Relaxed structures from a DFT study of the aqueous equilibrium [SnCl2(OH)4]²⁻ + Cl⁻ + H⁺ ⇌ [SnCl3(OH)3]²⁻ + H2O

They can include metastable forms and fragments. Learned potentials proposed many of the starting structures.

A dissolved species (3 Cl, 3 H, 3 O and 1 Sn atoms, charge -2, singlet), relaxed in B3LYP-D4 in a continuum of water:
10
pbc="F F F"
Sn 0.055 0.145 0.022
Cl 0.199 1.683 2.011
Cl 2.397 0.858 -0.668
Cl 0.079 -1.566 -1.879
O 0.779 -1.355 1.237
O -0.671 1.624 -1.205
O -1.919 -0.282 0.426
H 0.957 -2.123 0.669
H 0.083 2.077 -1.614
H -1.958 -1.062 1

A dissolved species (3 Cl, 3 H, 3 O and 1 Sn atoms, charge -2, singlet), relaxed in B3LYP-D4 in a continuum of water:
10
pbc="F F F"
Sn 0.065 -0.136 -0.008
Cl -1.735 0.506 1.686
Cl -1.314 -2.193 -0.597
Cl 1.883 -0.953 -1.549
O -0.91 0.859 -1.525
O 1.112 1.591 0.404
O 1.029 -1.115 1.521
H -1.519 0.242 -1.96
H 0.924 2.252 -0.28
H 0.464 -1.053 2.308

A dissolved species (3 Cl, 3 H, 3 O and 1 Sn atoms, charge -2, singlet), relaxed in B3LYP-D4 in a continuum of water:
10
pbc="F F F"
Sn -0.085 -0.011 -0.126
Cl -1.2 -2.122 -0.981
Cl -2.243 1.263 -0.508
Cl 0.635 0.541 -2.489
O -0.654 -0.555 1.777
O 0.738 1.726 0.617
O 1.717 -0.976 0.138
H -1.211 -1.347 1.731
H 0.091 2.444 0.536
H 2.212 -0.963 -0.696

A dissolved species (3 Cl, 3 H, 3 O and 1 Sn atoms, charge -2, singlet), relaxed in B3LYP-D4 in a continuum of water:
10
pbc="F F F"
Sn -0.02 -0.078 0.131
Cl -0.374 -2.578 0.351
Cl 1.657 -0.17 2.03
Cl -1.876 0.32 1.812
O 0.166 1.967 -0.039
O 1.552 -0.332 -1.177
O -1.344 -0.099 -1.447
H 2.374 -0.422 -0.671
H -1.682 -1.001 -1.564
H -0.453 2.393 0.573

A dissolved species with 12 outer waters (3 Cl, 27 H, 15 O and 1 Sn atoms, charge -2, singlet), relaxed in B3LYP-D4 in a continuum of water:
46
pbc="F F F"
Sn -0.867 -0.571 -0.237
Cl -2.606 0.27 1.394
Cl -2.516 -2.386 -0.9
Cl 0.727 -1.577 -1.93
O -1.579 0.706 -1.687
O 0.444 0.876 0.407
O -0.057 -1.877 1.131
H -2.081 0.236 -2.388
H 0.318 1.755 -0.015
H 0.051 -1.472 2.025
O 2.537 -2.557 0.793
H 2.649 -2.71 -0.158
H 1.566 -2.354 0.885
O 2.651 0.762 -3.015
H 2.175 -0.013 -2.658
H 3.267 1.028 -2.289
O 0.138 3.515 -0.617
H 0.323 3.202 -1.534
H -0.844 3.526 -0.598
O 0.216 1.633 2.988
H -0.691 1.957 3.09
H 0.273 1.361 2.031
O -3.004 -0.798 -3.646
H -2.384 -1.066 -4.343
H -2.978 -1.532 -3.002
O 0.217 -1.018 3.784
H -0.709 -1.298 3.947
H 0.176 -0.047 3.614
O -2.64 3.077 -0.942
H -2.331 2.173 -1.223
H -2.873 3.528 -1.767
O 0.282 2.23 -3.062
H -0.347 1.609 -2.619
H 1.145 1.755 -3.072
O 4.314 1.462 -0.934
H 3.884 0.97 -0.182
H 5.197 1.072 -1.02
O -1.523 -3.958 1.99
H -2.199 -4.116 1.314
H -0.96 -3.233 1.6
O 2.975 0.219 1.054
H 2.957 -0.761 0.98
H 2.047 0.484 0.814
O -2.473 -1.989 3.737
H -2.213 -2.771 3.195
H -2.653 -1.304 3.064
